Relaxed structures from a DFT study of N on O's site in a stack of amorphous SiO2 between Pt(111) electrodes

They can include metastable forms and reference structures, such as a clean host or a free molecule. Learned potentials proposed many of the starting structures, and made any amorphous part.

A periodic cell (NO75Pt75Si38), relaxed in r2SCAN:
189
Lattice="10.0476 0 0 0.3865 10.0402 0 0.9044 -0.2155 30.2441" pbc="T T T"
Pt 4.184 1.397 0.14
Pt 6.803 2.136 0.133
Pt 9.498 2.753 0.105
Pt 0.305 5.471 0.077
Pt 5.702 6.75 0.15
Pt 1.151 8.124 0.088
Pt 3.809 8.757 0.117
Pt 6.536 9.481 0.12
Pt 8.899 0.051 0.189
Pt 1.512 0.714 0.2
Pt 7.582 4.775 0.198
Pt 8.436 7.436 0.205
Pt 2.317 3.352 0.255
Pt 8.489 1.674 2.319
Pt 10.025 6.921 2.334
Pt 5.763 0.923 2.393
Pt 6.469 3.631 2.413
Pt 9.229 4.316 2.446
Pt 1.912 4.963 2.395
Pt 4.578 5.614 2.39
Pt 2.702 7.597 2.362
Pt 5.384 8.309 2.41
Pt 3.054 0.244 2.475
Pt 1.12 2.28 2.477
Pt 3.835 2.935 2.452
Pt 7.266 6.295 2.482
Pt 8.092 8.988 2.46
Pt 0.75 9.602 2.463
Pt 7.335 0.514 4.644
Pt 1.506 6.514 4.602
Pt 10.006 1.135 4.683
Pt 2.649 1.801 4.743
Pt 5.376 2.49 4.665
Pt 8.093 3.156 4.672
Pt 0.743 3.826 4.691
Pt 3.45 4.512 4.661
Pt 6.153 5.151 4.724
Pt 8.836 5.822 4.706
Pt 4.207 7.186 4.682
Pt 6.914 7.855 4.682
Pt 9.627 8.47 4.655
Pt 2.269 9.205 4.723
Pt 5.007 9.874 4.68
Pt 8.865 0.023 6.896
Pt 6.883 2.031 6.938
Pt 9.619 2.694 6.923
Pt 2.282 3.386 6.933
Pt 10.397 5.374 6.904
Pt 3.073 6.064 6.935
Pt 8.433 7.383 6.939
Pt 1.118 8.047 6.893
Pt 3.824 8.756 6.927
Pt 6.525 9.421 6.928
Pt 4.228 1.385 6.979
Pt 4.967 4.09 6.952
Pt 7.671 4.733 7.03
Pt 5.747 6.749 6.981
Pt 1.555 0.713 7.103
Pt 8.415 1.563 9.175
Pt 1.106 2.166 9.249
Pt 3.808 2.971 9.214
Pt 6.453 3.554 9.24
Pt 9.076 4.294 9.185
Pt 1.955 5.03 9.155
Pt 9.988 6.944 9.188
Pt 2.613 7.618 9.218
Pt 5.367 8.236 9.189
Pt 8.118 8.965 9.2
Pt 0.694 9.557 9.25
Pt 3.008 0.234 9.416
Pt 5.802 0.951 9.448
Pt 7.285 6.334 9.433
Pt 4.577 5.594 9.478
N 5.005 9.743 10.518
O 10.457 3.649 10.668
Si 5.867 6.221 11.276
Si 10.112 3.434 12.233
O 5.294 7.479 12.157
Si 5.146 9.102 12.171
O 6.454 5.177 12.371
O 9.568 1.95 12.565
O 9.005 4.513 12.714
O 6.522 9.639 12.842
O 1.506 3.524 12.992
O 3.791 9.532 12.953
Si 7.583 4.764 13.451
O 1.102 0.45 14.032
Si 9.733 1.23 14.007
O 8.464 0.235 14.136
O 3.677 4.844 14.087
O 7.114 3.397 14.182
Si 2.091 4.371 14.208
O 2.072 7.965 14.222
Si 2.713 9.445 14.162
Si 7.287 9.856 14.264
O 1.057 5.587 14.392
O 7.726 5.948 14.538
O 6.09 1.037 14.945
Si 1.116 7.022 15.113
O 7.231 8.487 15.14
O 9.745 2.395 15.168
O 9.68 7.626 15.184
Si 6.478 2.532 15.4
Si 8.151 7.193 15.48
O 3.536 9.706 15.522
Si 3.933 4.3 15.638
O 2.419 3.615 15.653
O 5.132 3.28 15.874
O 7.579 2.361 16.578
Si 9.147 2.778 16.646
O 1.695 6.833 16.61
O 4.048 5.535 16.665
O 8.029 6.736 17.031
O 9.13 4.344 17.124
Si 3.61 9.539 17.117
Si 3.064 6.574 17.431
O 4.53 0.293 17.614
O 3.807 8 17.57
O 1.86 0.102 17.746
O 10.017 1.951 17.716
Si 8.124 5.386 17.918
O 6.626 4.758 18.033
Si 0.592 0.698 18.508
O 5.617 2.416 18.641
O 2.712 5.948 18.866
O 9.826 9.653 18.872
Si 5.031 0.963 18.976
Si 6.018 3.849 19.233
O 8.571 5.686 19.471
O 6.17 0.07 19.746
O 4.71 4.522 19.893
O 3.752 1.128 19.981
O 0.802 1.021 20.128
Si 3.398 5.404 20.225
O 7.229 3.654 20.307
Si 9.494 0.134 20.447
O 8.272 1.142 20.836
Si 8.266 4.797 20.831
O 2.302 4.516 21.021
O 3.852 6.682 21.085
Si 6.793 0.567 21.186
O 9.703 4.301 21.381
Si 4.073 0.758 21.522
O 9.898 8.974 21.536
O 4.487 9.191 21.612
O 5.562 1.426 21.811
Si 1.071 4.657 22.073
O 7.448 5.442 22.075
Si 4.307 7.721 22.223
O 7.495 9.529 22.349
O 3.065 1.331 22.618
O 1.099 6.186 22.653
O 5.734 7.268 22.797
Si 8.89 8.863 22.829
Si 7.066 6.488 23.246
O 8.408 7.405 23.324
O 3.125 7.785 23.34
O 1.307 3.691 23.363
Si 1.992 6.769 23.889
O 9.692 9.543 24.064
Si 3.299 1.356 24.212
O 3.512 2.917 24.635
O 2.751 5.5 24.579
O 4.463 0.299 24.664
Si 2.25 3.957 24.666
O 6.72 5.902 24.737
O 1.948 0.882 24.958
O 11.072 7.492 24.952
Si 10.122 8.726 25.414
O 4.958 7.688 25.572
Si 4.955 9.285 25.922
O 1.412 3.758 26.038
Si 5.915 6.447 26.058
O 8.739 8.314 26.095
Si 1.869 0.36 26.494
O 10.948 9.543 26.541
O 6.376 9.555 26.648
O 5.109 5.266 26.825
O 3.62 9.572 26.819
O 6.883 7.044 27.216
Si 7.553 8.531 27.167
O 1.767 1.597 27.518
Si 1.852 3.216 27.505
O 3.408 3.636 27.72
Si 4.546 4.681 28.241
O 8.192 9.063 28.518
O 10.935 3.788 28.674
Pt 5.836 3.884 30.02
Pt 3.923 5.906 30.098

A periodic cell (NO75Pt75Si38), relaxed in r2SCAN:
189
Lattice="10.0476 0 0 0.3865 10.0402 0 0.9044 -0.2155 30.2441" pbc="T T T"
Pt 4.265 1.522 0.13
Pt 6.898 2.261 0.11
Pt 9.586 2.893 0.096
Pt 0.386 5.602 0.102
Pt 5.769 6.869 0.137
Pt 1.22 8.242 0.105
Pt 3.882 8.87 0.114
Pt 6.617 9.61 0.102
Pt 8.975 0.191 0.18
Pt 1.597 0.828 0.205
Pt 2.376 3.478 0.248
Pt 7.66 4.911 0.178
Pt 8.525 7.564 0.194
Pt 8.61 1.817 2.298
Pt 5.883 1.054 2.355
Pt 3.941 3.074 2.429
Pt 6.576 3.781 2.386
Pt 9.336 4.458 2.443
Pt 2.017 5.116 2.398
Pt 4.687 5.757 2.372
Pt 10.127 7.073 2.377
Pt 2.811 7.736 2.369
Pt 5.5 8.437 2.401
Pt 8.213 9.126 2.443
Pt 3.168 0.377 2.47
Pt 1.242 2.424 2.478
Pt 7.384 6.441 2.47
Pt 0.87 9.745 2.475
Pt 4.775 -0.021 4.643
Pt 7.485 0.663 4.605
Pt 5.51 2.641 4.615
Pt 8.233 3.314 4.634
Pt 3.591 4.667 4.639
Pt 1.661 6.688 4.634
Pt 10.153 1.298 4.672
Pt 2.791 1.955 4.747
Pt 0.887 3.995 4.686
Pt 6.299 5.311 4.706
Pt 8.987 5.981 4.714
Pt 4.363 7.344 4.681
Pt 7.08 8.01 4.681
Pt 9.779 8.633 4.672
Pt 2.419 9.355 4.757
Pt 7.075 2.225 6.825
Pt 9.043 0.175 6.877
Pt 4.372 1.544 6.926
Pt 9.788 2.875 6.905
Pt 2.433 3.584 6.931
Pt 5.121 4.242 6.911
Pt 0.529 5.557 6.915
Pt 3.258 6.275 6.939
Pt 4.006 8.921 6.948
Pt 6.727 9.562 6.891
Pt 7.861 4.911 7.026
Pt 5.955 6.893 6.96
Pt 8.643 7.534 6.976
Pt 1.342 8.212 6.986
Pt 1.708 0.894 7.103
Pt 8.578 1.718 9.127
Pt 2.134 5.258 9.142
Pt 5.95 1.127 9.151
Pt 1.261 2.358 9.246
Pt 3.966 3.103 9.201
Pt 6.635 3.715 9.185
Pt 9.268 4.467 9.193
Pt 10.215 7.127 9.236
Pt 5.646 8.508 9.169
Pt 8.303 9.128 9.221
Pt 0.858 9.744 9.261
Pt 4.747 5.734 9.364
Pt 3.203 0.469 9.455
Pt 7.447 6.487 9.502
Pt 2.888 7.82 9.615
N 4.304 9.008 10.548
O 10.498 3.693 10.729
Si 5.951 6.075 11.261
Si 10.088 3.318 12.245
Si 4.873 8.749 12.211
O 6.452 4.907 12.261
O 5.261 7.174 12.264
O 9.532 1.814 12.467
O 6.224 9.499 12.738
O 8.967 4.348 12.784
O 1.45 3.354 13.065
O 3.585 9.212 13.052
Si 7.509 4.582 13.44
O 8.24 0.118 13.921
Si 9.558 1.059 13.903
O 0.872 0.195 13.998
Si 7.074 9.721 14.124
O 6.998 3.249 14.197
O 3.565 4.72 14.191
Si 1.989 4.213 14.29
Si 2.526 9.277 14.265
O 0.931 5.41 14.482
O 7.574 5.824 14.466
O 1.988 7.781 14.496
O 5.923 0.897 14.868
O 7.082 8.356 15.017
O 9.574 2.203 15.088
O 9.534 7.467 15.214
Si 0.953 6.82 15.257
Si 6.345 2.362 15.389
Si 7.981 7.062 15.421
O 3.358 9.764 15.554
O 2.312 3.433 15.721
Si 3.816 4.141 15.728
O 5.03 3.128 15.922
O 7.457 2.145 16.551
Si 9.011 2.622 16.573
O 3.888 5.352 16.785
O 1.47 6.571 16.77
O 8.959 4.202 17.014
O 7.82 6.594 16.967
Si 3.503 9.461 17.125
O 3.641 7.884 17.433
Si 2.915 6.445 17.493
O 4.473 0.123 17.64
O 9.944 1.859 17.636
O 1.8 0.018 17.843
Si 7.987 5.248 17.854
O 6.506 4.604 18.029
Si 10.553 0.656 18.511
O 5.6 2.252 18.683
O 9.743 9.615 18.891
Si 4.971 0.813 18.997
O 2.667 5.97 19.001
Si 5.931 3.712 19.254
O 8.491 5.565 19.387
O 6.082 -0.081 19.81
O 4.59 4.35 19.877
O 3.669 1.027 19.965
O 0.679 1.053 20.116
O 7.133 3.605 20.348
Si 3.355 5.297 20.295
Si 9.399 0.134 20.451
O 8.15 1.11 20.826
Si 8.185 4.763 20.802
O 2.224 4.43 21.058
Si 6.703 0.491 21.229
O 3.911 6.487 21.217
O 9.619 4.291 21.387
Si 3.968 0.654 21.508
O 9.851 8.988 21.551
O 4.38 9.084 21.563
O 5.447 1.332 21.824
O 7.382 5.483 22.016
Si 0.988 4.616 22.093
Si 4.284 7.646 22.263
O 7.472 9.534 22.442
O 2.952 1.212 22.605
O 1.052 6.148 22.665
O 5.737 7.322 22.857
Si 8.881 8.854 22.866
Si 7.058 6.49 23.241
O 8.417 7.38 23.326
O 1.213 3.649 23.384
O 3.091 7.737 23.363
Si 1.96 6.714 23.899
O 9.719 9.509 24.09
Si 3.247 1.29 24.189
O 4.422 0.243 24.633
O 3.481 2.861 24.559
Si 2.221 3.898 24.642
O 2.731 5.436 24.554
O 6.727 5.879 24.728
O 1.918 0.848 24.989
O 11.065 7.436 24.987
Si 10.134 8.686 25.442
O 4.944 7.65 25.571
Si 4.944 9.248 25.904
O 1.433 3.699 26.038
Si 5.919 6.423 26.048
O 8.738 8.279 26.096
Si 1.872 0.326 26.525
O 6.374 9.534 26.608
O 10.957 9.496 26.58
O 5.117 5.236 26.807
O 3.629 9.54 26.826
O 6.873 7.03 27.214
Si 7.545 8.518 27.155
O 1.8 1.568 27.548
Si 1.874 3.191 27.511
O 3.427 3.63 27.75
Si 4.562 4.697 28.243
O 8.189 9.071 28.491
O 10.942 3.809 28.634
Pt 5.907 3.994 30.018
Pt 3.989 6.011 30.069

A periodic cell (NO75Pt75Si38), relaxed in r2SCAN:
189
Lattice="10.0476 0 0 0.3865 10.0402 0 0.9044 -0.2155 30.2441" pbc="T T T"
Pt 9.336 3.053 0.014
Pt 3.94 1.686 0.119
Pt 6.61 2.417 0.076
Pt 10.189 5.713 0.146
Pt 8.308 7.718 0.133
Pt 0.946 8.354 0.084
Pt 3.585 9.006 0.142
Pt 6.293 9.819 0.124
Pt 8.657 0.368 0.191
Pt 1.292 0.964 0.165
Pt 2.031 3.658 0.214
Pt 7.364 5.046 0.179
Pt 5.416 6.952 0.223
Pt 8.166 1.914 2.307
Pt 5.469 1.14 2.353
Pt 0.803 2.522 2.408
Pt 3.52 3.166 2.425
Pt 6.148 3.876 2.376
Pt 8.916 4.561 2.4
Pt 1.594 5.213 2.414
Pt 4.268 5.849 2.419
Pt 9.649 7.219 2.358
Pt 2.389 7.814 2.371
Pt 10.489 9.84 2.427
Pt 2.754 0.47 2.454
Pt 6.96 6.537 2.484
Pt 5.08 8.526 2.461
Pt 7.767 9.225 2.464
Pt 9.635 1.355 4.632
Pt 5.024 2.675 4.628
Pt 7.73 3.358 4.614
Pt 1.143 6.726 4.618
Pt 4.253 0.025 4.686
Pt 6.955 0.705 4.677
Pt 2.291 2.009 4.686
Pt 0.374 4.034 4.663
Pt 3.093 4.701 4.657
Pt 5.805 5.343 4.747
Pt 8.496 6.036 4.706
Pt 3.835 7.363 4.729
Pt 6.559 8.045 4.734
Pt 9.255 8.708 4.687
Pt 1.904 9.404 4.686
Pt 8.399 0.166 6.94
Pt 3.85 1.555 6.947
Pt 6.498 2.212 6.915
Pt 9.207 2.867 6.88
Pt 1.891 3.537 6.909
Pt 10.047 5.558 6.918
Pt 0.746 8.22 6.886
Pt 3.438 8.894 6.923
Pt 1.081 0.875 6.963
Pt 4.595 4.242 6.96
Pt 7.323 4.897 6.995
Pt 2.703 6.186 7.016
Pt 5.349 6.873 7.006
Pt 8.043 7.575 7.002
Pt 6.119 9.564 6.99
Pt 2.618 0.356 9.182
Pt 8.025 1.701 9.174
Pt 0.724 2.263 9.154
Pt 3.429 3.06 9.207
Pt 6.087 3.643 9.223
Pt 8.731 4.418 9.166
Pt 1.629 5.156 9.2
Pt 9.584 7.1 9.191
Pt 2.18 7.798 9.237
Pt 4.825 8.356 9.243
Pt 10.253 9.7 9.204
Pt 6.934 6.45 9.374
Pt 5.299 1.094 9.522
Pt 7.629 9.093 9.603
Pt 4.287 5.655 9.659
O 10.33 3.763 10.615
N 5.862 9.442 10.569
Si 5.844 6.055 11.351
Si 10.237 3.466 12.206
O 6.625 5.029 12.344
O 5.459 7.333 12.297
Si 5.563 8.949 12.257
O 9.719 1.982 12.595
O 1.713 3.501 12.803
O 9.208 4.553 12.822
O 4.202 9.563 12.922
O 6.94 9.371 12.982
Si 7.742 4.742 13.482
O 1.458 0.529 13.871
O 4.035 4.63 13.894
Si 10.039 1.213 13.989
Si 2.408 4.309 13.993
O 1.5 5.621 14.118
O 2.341 8.042 14.119
Si 3.041 9.496 14.078
O 8.842 0.14 14.19
O 7.349 3.369 14.241
Si 7.671 9.753 14.371
O 7.805 5.958 14.544
O 6.415 0.953 14.922
Si 1.435 6.992 14.941
O 9.952 7.45 15.039
O 10.043 2.302 15.217
Si 6.736 2.446 15.42
O 7.608 8.473 15.362
O 2.645 3.581 15.473
Si 4.197 4.17 15.491
Si 8.446 7.095 15.506
O 3.761 9.737 15.503
O 5.335 3.117 15.859
O 1.988 6.75 16.441
O 4.334 5.455 16.453
O 7.833 2.263 16.6
Si 9.417 2.617 16.695
O 8.432 6.583 17.039
Si 3.844 9.447 17.084
O 9.447 4.168 17.208
Si 3.352 6.466 17.258
O 4.096 7.887 17.424
O 4.741 0.199 17.638
O 2.083 -0.097 17.787
O 10.215 1.708 17.76
Si 8.433 5.243 17.935
O 6.912 4.651 17.996
Si 0.819 0.482 18.579
O 5.791 2.344 18.619
O 2.996 5.792 18.673
Si 5.255 0.879 18.989
O 10.084 9.423 19.002
Si 6.262 3.761 19.194
O 8.823 5.557 19.497
O 6.427 0.004 19.73
O 4.994 4.503 19.863
O 4.002 1.018 20.03
Si 3.627 5.337 20.091
O 1.065 0.829 20.194
O 7.467 3.505 20.263
Si 9.765 -0.055 20.566
Si 8.523 4.616 20.818
O 8.546 0.978 20.91
O 2.534 4.44 20.881
O 3.97 6.676 20.911
Si 7.047 0.429 21.193
O 9.964 4.077 21.306
Si 4.346 0.636 21.564
O 10.142 8.831 21.714
O 4.738 9.071 21.668
O 5.837 1.299 21.837
Si 1.33 4.484 21.972
O 7.748 5.232 22.096
Si 4.489 7.563 22.149
O 7.68 9.332 22.319
O 1.282 5.989 22.613
O 5.904 6.988 22.642
O 3.373 1.21 22.685
Si 9.033 8.689 22.931
O 1.628 3.481 23.211
Si 7.216 6.262 23.217
O 3.33 7.553 23.289
O 8.506 7.239 23.423
Si 2.162 6.585 23.852
O 9.716 9.369 24.241
Si 3.59 1.212 24.28
Si 2.398 3.758 24.619
O 2.857 5.317 24.606
O 3.702 2.774 24.724
O 6.748 5.63 24.658
O 4.808 0.236 24.777
O 1.202 7.357 24.888
O 2.248 0.621 24.957
O 5.204 7.597 25.471
Si 10.326 8.535 25.511
O 1.398 3.454 25.852
Si 5.981 6.243 25.969
Si 5.254 9.148 25.971
O 9.076 8.035 26.378
Si 2.157 0.165 26.513
O 1.188 9.346 26.576
O 4.985 5.233 26.762
O 6.675 9.281 26.752
O 3.917 9.401 26.876
O 7.043 6.691 27.105
Si 7.742 8.143 27.268
Si 1.709 3.036 27.397
O 2.063 1.443 27.481
O 3.113 3.811 27.745
Si 4.318 4.802 28.195
O 10.5 3.378 28.319
O 8.091 8.443 28.808
Pt 5.593 4.11 30.018
Pt 3.699 6.143 30

A periodic cell (NO75Pt75Si38), relaxed in r2SCAN:
189
Lattice="10.0476 0 0 0.3865 10.0402 0 0.9044 -0.2155 30.2441" pbc="T T T"
Pt 6.73 2.521 0.12
Pt 9.443 3.125 0.067
Pt 1.074 8.445 0.114
Pt 8.774 0.44 0.231
Pt 1.414 1.055 0.207
Pt 4.065 1.775 0.158
Pt 2.147 3.739 0.239
Pt 7.481 5.142 0.204
Pt 0.266 5.798 0.165
Pt 8.434 7.802 0.155
Pt 3.713 9.089 0.184
Pt 6.411 9.922 0.167
Pt 5.517 7.028 0.251
Pt 8.348 2.044 2.338
Pt 5.643 1.269 2.394
Pt 3.694 3.3 2.444
Pt 6.325 4.015 2.404
Pt 9.081 4.696 2.425
Pt 1.772 5.338 2.431
Pt 4.445 5.981 2.433
Pt 9.827 7.342 2.376
Pt 2.571 7.939 2.398
Pt 2.946 0.593 2.5
Pt 0.986 2.64 2.456
Pt 7.135 6.686 2.5
Pt 5.255 8.655 2.514
Pt 7.945 9.353 2.497
Pt 0.632 9.965 2.464
Pt 5.238 2.855 4.64
Pt 7.941 3.53 4.643
Pt 1.371 6.886 4.627
Pt 7.173 0.87 4.692
Pt 9.863 1.499 4.666
Pt 2.512 2.168 4.729
Pt 0.594 4.19 4.674
Pt 3.317 4.875 4.673
Pt 8.706 6.203 4.727
Pt 9.496 8.858 4.699
Pt 2.157 9.554 4.739
Pt 4.483 0.18 4.77
Pt 6.02 5.535 4.764
Pt 4.077 7.55 4.789
Pt 6.785 8.227 4.79
Pt 8.704 0.339 6.913
Pt 6.752 2.411 6.903
Pt 9.473 3.048 6.88
Pt 2.151 3.734 6.942
Pt 10.298 5.731 6.91
Pt 1.024 8.377 6.923
Pt 1.39 1.046 7.033
Pt 4.088 1.753 6.962
Pt 4.833 4.446 6.977
Pt 7.566 5.107 7.021
Pt 2.971 6.424 6.997
Pt 8.301 7.731 7.018
Pt 5.618 7.114 7.106
Pt 3.72 9.111 7.1
Pt 6.367 9.761 7.084
Pt 8.274 1.852 9.139
Pt 0.935 2.463 9.166
Pt 6.378 3.901 9.224
Pt 9.002 4.606 9.173
Pt 1.825 5.359 9.177
Pt 9.86 7.263 9.209
Pt 10.611 9.867 9.225
Pt 3.656 3.308 9.288
Pt 2.529 7.954 9.331
Pt 7.94 9.262 9.313
Pt 5.681 1.204 9.431
Pt 2.859 0.505 9.468
Pt 4.462 5.924 9.529
Pt 7.155 6.642 9.509
Pt 5.223 8.65 9.77
N 4.06 1.747 10.338
O 10.328 3.76 10.688
Si 5.891 5.994 11.35
Si 5.241 8.679 12.099
Si 10.132 3.302 12.223
O 6.554 4.807 12.238
O 9.585 1.799 12.474
O 5.364 7.073 12.456
O 6.609 9.314 12.747
O 1.578 3.271 12.888
O 9.083 4.34 12.874
O 3.915 9.283 12.859
Si 7.589 4.515 13.455
O 1.189 0.26 13.821
Si 9.799 1 13.876
O 8.55 -0.023 13.983
O 3.85 4.464 13.973
Si 2.233 4.112 14.076
Si 2.817 9.286 14.059
O 7.129 3.151 14.181
O 1.293 5.404 14.188
O 2.174 7.816 14.216
Si 7.375 9.587 14.154
O 7.609 5.736 14.505
O 6.167 0.76 14.837
Si 1.222 6.785 14.998
O 9.744 7.28 15.019
O 9.804 2.091 15.109
O 7.349 8.273 15.113
Si 6.523 2.232 15.37
Si 8.213 6.935 15.409
O 3.577 9.657 15.442
O 2.473 3.39 15.555
Si 4.02 3.997 15.563
O 5.168 2.94 15.886
O 7.636 2.045 16.535
O 4.136 5.277 16.534
O 1.751 6.54 16.509
Si 9.207 2.457 16.59
O 8.173 6.464 16.962
Si 3.683 9.346 17.02
O 9.21 4.029 17.055
Si 3.16 6.34 17.281
O 3.899 7.773 17.322
O 4.59 0.069 17.607
O 10.05 1.608 17.669
O 2.324 9.857 17.743
Si 8.243 5.11 17.844
O 6.735 4.51 17.979
Si 0.67 0.408 18.511
O 5.691 2.198 18.64
O 2.856 5.768 18.75
Si 5.108 0.741 18.965
O 9.954 9.339 18.963
Si 6.117 3.636 19.2
O 8.71 5.423 19.389
O 6.648 9.893 19.729
O 4.828 4.358 19.85
O 3.848 0.917 19.996
O 0.91 0.804 20.116
Si 3.509 5.248 20.13
O 7.324 3.447 20.281
Si 9.63 -0.096 20.508
O 8.388 0.914 20.823
Si 8.397 4.573 20.769
O 2.402 4.375 20.925
O 3.923 6.55 20.978
Si 6.908 0.348 21.161
O 9.829 4.065 21.323
Si 4.21 0.569 21.533
O 4.61 9.006 21.643
O 10.044 8.824 21.689
O 5.702 1.238 21.784
Si 1.193 4.456 22.004
O 7.628 5.272 22.014
Si 4.398 7.512 22.172
O 7.592 9.321 22.345
O 1.171 5.967 22.637
O 3.266 1.147 22.678
O 5.825 7.009 22.699
Si 8.961 8.681 22.926
Si 7.154 6.261 23.197
O 1.49 3.46 23.254
O 3.229 7.537 23.301
O 8.454 7.221 23.409
Si 2.067 6.563 23.865
O 9.667 9.353 24.229
Si 3.533 1.194 24.266
Si 2.339 3.738 24.615
O 2.79 5.298 24.593
O 6.729 5.617 24.649
O 3.656 2.768 24.663
O 4.753 0.226 24.783
O 1.127 7.334 24.922
O 2.198 0.638 24.982
O 5.186 7.593 25.473
Si 10.271 8.542 25.517
O 1.411 3.445 25.903
Si 5.974 6.242 25.96
Si 5.207 9.141 25.982
O 9.017 8.085 26.4
Si 2.114 0.166 26.531
O 11.184 9.359 26.578
O 4.984 5.222 26.748
O 6.609 9.284 26.801
O 3.863 9.377 26.878
O 7.024 6.693 27.106
Si 7.693 8.155 27.305
Si 1.752 3.038 27.439
O 2.051 1.433 27.521
O 3.174 3.78 27.789
Si 4.365 4.808 28.203
O 10.572 3.439 28.375
O 8.04 8.41 28.861
Pt 5.705 4.19 30.007
Pt 3.804 6.213 29.987
